Relaxed structures: Fm-3m MgO(100) on Fm-3m TmN(100)

5 cells of MgO(100) on 4 of TmN(100), with [031] along [011]; the film is strained by +2.1% and +2.1% in the plane and −0.9% along its normal. The learned potential PET-MAD placed the film on the substrate, for up to three pairs of terminations. DFT then relaxed up to 6 Å on each side of the interface, with the rest of the substrate held and the rest of the film rigid, and the same atoms of each slab alone.

The interface (45 Mg, 40 N, 45 O and 40 Tm atoms), relaxed in r2SCAN+rVV10:
170
Lattice="6.755 0 0 0 6.755 0 0 0 56" pbc="T T F"
Tm 1.689 1.687 7.374
Tm 5.066 1.687 7.374
N 3.374 3.375 7.426
N 6.752 3.375 7.426
Tm 1.689 5.064 7.374
Tm 5.066 5.064 7.374
N 3.374 6.753 7.426
N 6.752 6.753 7.426
Tm 0.001 -0.001 9.795
Tm 3.379 -0.001 9.795
N 1.686 1.689 9.776
N 5.063 1.689 9.776
Tm 0.001 3.377 9.795
Tm 3.379 3.377 9.795
N 1.686 5.067 9.776
N 5.063 5.067 9.776
N 0 0 12.287
N 3.377 0 12.287
Tm 1.689 1.689 12.287
Tm 5.066 1.689 12.287
N 0 3.377 12.287
N 3.377 3.377 12.287
Tm 1.689 5.066 12.287
Tm 5.066 5.066 12.287
Tm 0 0 14.675
Tm 3.377 0 14.675
N 1.689 1.689 14.675
N 5.066 1.689 14.675
Tm 0 3.377 14.675
Tm 3.377 3.377 14.675
N 1.689 5.066 14.675
N 5.066 5.066 14.675
N 0 0 17.063
N 3.377 0 17.063
Tm 1.689 1.689 17.063
Tm 5.066 1.689 17.063
N 0 3.377 17.063
N 3.377 3.377 17.063
Tm 1.689 5.066 17.063
Tm 5.066 5.066 17.063
Tm 0 0 19.451
Tm 3.377 0 19.451
N 1.689 1.689 19.451
N 5.066 1.689 19.451
Tm 0 3.377 19.451
Tm 3.377 3.377 19.451
N 1.689 5.066 19.451
N 5.066 5.066 19.451
N 0 0 21.84
N 3.377 0 21.84
Tm 1.689 1.689 21.84
Tm 5.066 1.689 21.84
N 0 3.377 21.84
N 3.377 3.377 21.84
Tm 1.689 5.066 21.84
Tm 5.066 5.066 21.84
Tm 0 0 24.228
Tm 3.377 0 24.228
N 1.689 1.689 24.228
N 5.066 1.689 24.228
Tm 0 3.377 24.228
Tm 3.377 3.377 24.228
N 1.689 5.066 24.228
N 5.066 5.066 24.228
Tm 1.71 1.7 26.619
Tm 5.055 1.708 26.62
N 0.005 3.382 26.639
N 3.385 3.379 26.609
Tm 1.702 5.047 26.62
Tm 5.047 5.056 26.622
N 3.374 6.751 26.638
N 6.751 6.753 26.647
Tm 6.727 0.005 28.891
N 1.743 1.667 28.916
N 5.111 1.747 28.92
Tm 0.032 3.38 28.932
N 1.673 5.019 28.938
N 5.02 5.111 28.947
Tm 3.344 6.741 28.941
Tm 3.414 3.372 29.067
O 3.561 3.414 31.652
Mg 1.556 4.199 31.801
Mg 4.367 5.44 31.783
O 4.949 0.674 31.893
Mg 2.825 1.422 31.857
O 0.825 2.096 31.895
Mg 5.583 2.654 31.853
O 6.335 4.773 31.863
O 2.265 6.193 31.85
Mg 0.227 0.069 32.004
Mg 4.917 0.712 33.944
O 2.908 1.431 33.937
Mg 0.877 2.112 33.947
O 5.579 2.753 33.938
Mg 3.581 3.438 33.931
O 1.586 4.119 33.929
Mg 6.294 4.76 33.936
O 4.269 5.426 33.928
Mg 2.27 6.134 33.935
O 0.22 0.05 33.986
Mg 0.214 0.052 36.022
O 4.934 0.724 36.02
Mg 2.909 1.41 36.019
O 0.882 2.089 36.021
Mg 5.606 2.753 36.019
O 3.586 3.432 36.026
Mg 1.567 4.113 36.019
O 6.294 4.775 36.02
Mg 4.268 5.45 36.019
O 2.247 6.137 36.021
O 0.211 0.054 38.097
Mg 4.94 0.729 38.097
O 2.913 1.405 38.097
Mg 0.887 2.08 38.097
O 5.615 2.756 38.097
Mg 3.589 3.431 38.097
O 1.562 4.107 38.097
Mg 6.291 4.782 38.097
O 4.264 5.458 38.097
Mg 2.238 6.133 38.097
Mg 0.211 0.054 40.171
O 4.94 0.729 40.171
Mg 2.913 1.405 40.171
O 0.887 2.08 40.171
Mg 5.615 2.756 40.171
O 3.589 3.431 40.171
Mg 1.562 4.107 40.171
O 6.291 4.782 40.171
Mg 4.264 5.458 40.171
O 2.238 6.133 40.171
O 0.211 0.054 42.244
Mg 4.94 0.729 42.244
O 2.913 1.405 42.244
Mg 0.887 2.08 42.244
O 5.615 2.756 42.244
Mg 3.589 3.431 42.244
O 1.562 4.107 42.244
Mg 6.291 4.782 42.244
O 4.264 5.458 42.244
Mg 2.238 6.133 42.244
Mg 0.208 0.053 44.32
O 4.938 0.729 44.305
Mg 2.91 1.404 44.32
O 0.885 2.079 44.305
Mg 5.612 2.755 44.32
O 3.587 3.431 44.305
Mg 1.559 4.106 44.32
O 6.288 4.782 44.305
Mg 4.261 5.457 44.32
O 2.236 6.133 44.305
O 0.208 0.053 46.376
Mg 4.937 0.729 46.394
O 2.91 1.404 46.376
Mg 0.885 2.08 46.394
O 5.612 2.755 46.376
Mg 3.586 3.431 46.394
O 1.559 4.106 46.376
Mg 6.288 4.782 46.394
O 4.261 5.457 46.376
Mg 2.236 6.133 46.394
Mg 0.209 0.052 48.459
O 4.937 0.728 48.481
Mg 2.911 1.403 48.459
O 0.884 2.079 48.481
Mg 5.612 2.754 48.459
O 3.586 3.43 48.481
Mg 1.56 4.105 48.459
O 6.288 4.781 48.481
Mg 4.261 5.456 48.459
O 2.235 6.132 48.481

The strained slab of Fm-3m MgO(100) alone (45 Mg and 45 O atoms), relaxed in r2SCAN+rVV10:
90
Lattice="6.755 0 0 0 6.755 0 0 0 30.24" pbc="T T F"
Mg 0.226 0.058 6.836
O 4.954 0.733 6.793
Mg 2.928 1.409 6.836
O 0.901 2.084 6.793
Mg 5.63 2.76 6.836
O 3.603 3.435 6.793
Mg 1.577 4.111 6.836
O 6.305 4.786 6.793
Mg 4.279 5.462 6.836
O 2.252 6.137 6.793
O 0.226 0.058 8.897
Mg 4.954 0.733 8.889
O 2.928 1.409 8.897
Mg 0.901 2.084 8.889
O 5.63 2.76 8.897
Mg 3.603 3.435 8.889
O 1.577 4.111 8.897
Mg 6.305 4.786 8.889
O 4.279 5.462 8.897
Mg 2.252 6.137 8.889
Mg 0.226 0.058 10.971
O 4.955 0.733 10.97
Mg 2.928 1.409 10.971
O 0.902 2.084 10.97
Mg 5.63 2.76 10.971
O 3.603 3.435 10.97
Mg 1.577 4.111 10.971
O 6.305 4.786 10.97
Mg 4.279 5.462 10.971
O 2.253 6.137 10.97
O 0.226 0.058 13.047
Mg 4.955 0.733 13.047
O 2.928 1.409 13.047
Mg 0.902 2.084 13.047
O 5.63 2.76 13.047
Mg 3.604 3.435 13.047
O 1.577 4.111 13.047
Mg 6.306 4.786 13.047
O 4.279 5.462 13.047
Mg 2.253 6.137 13.047
Mg 0.226 0.058 15.12
O 4.955 0.733 15.12
Mg 2.928 1.409 15.12
O 0.902 2.084 15.12
Mg 5.63 2.76 15.12
O 3.604 3.435 15.12
Mg 1.577 4.111 15.12
O 6.306 4.786 15.12
Mg 4.279 5.462 15.12
O 2.253 6.137 15.12
O 0.226 0.058 17.194
Mg 4.955 0.733 17.194
O 2.928 1.409 17.194
Mg 0.902 2.084 17.194
O 5.63 2.76 17.194
Mg 3.604 3.435 17.194
O 1.577 4.111 17.194
Mg 6.306 4.786 17.194
O 4.279 5.462 17.194
Mg 2.253 6.137 17.194
Mg 0.223 0.057 19.27
O 4.952 0.733 19.254
Mg 2.925 1.408 19.27
O 0.9 2.084 19.254
Mg 5.627 2.759 19.27
O 3.602 3.434 19.254
Mg 1.574 4.11 19.27
O 6.303 4.786 19.254
Mg 4.276 5.461 19.27
O 2.251 6.137 19.254
O 0.223 0.057 21.326
Mg 4.952 0.733 21.344
O 2.925 1.408 21.326
Mg 0.899 2.084 21.344
O 5.627 2.759 21.326
Mg 3.601 3.435 21.344
O 1.574 4.11 21.326
Mg 6.303 4.786 21.344
O 4.276 5.461 21.326
Mg 2.25 6.137 21.344
Mg 0.223 0.056 23.409
O 4.952 0.732 23.43
Mg 2.925 1.407 23.409
O 0.899 2.083 23.43
Mg 5.627 2.758 23.409
O 3.601 3.434 23.43
Mg 1.574 4.109 23.409
O 6.303 4.785 23.43
Mg 4.276 5.46 23.409
O 2.25 6.136 23.43
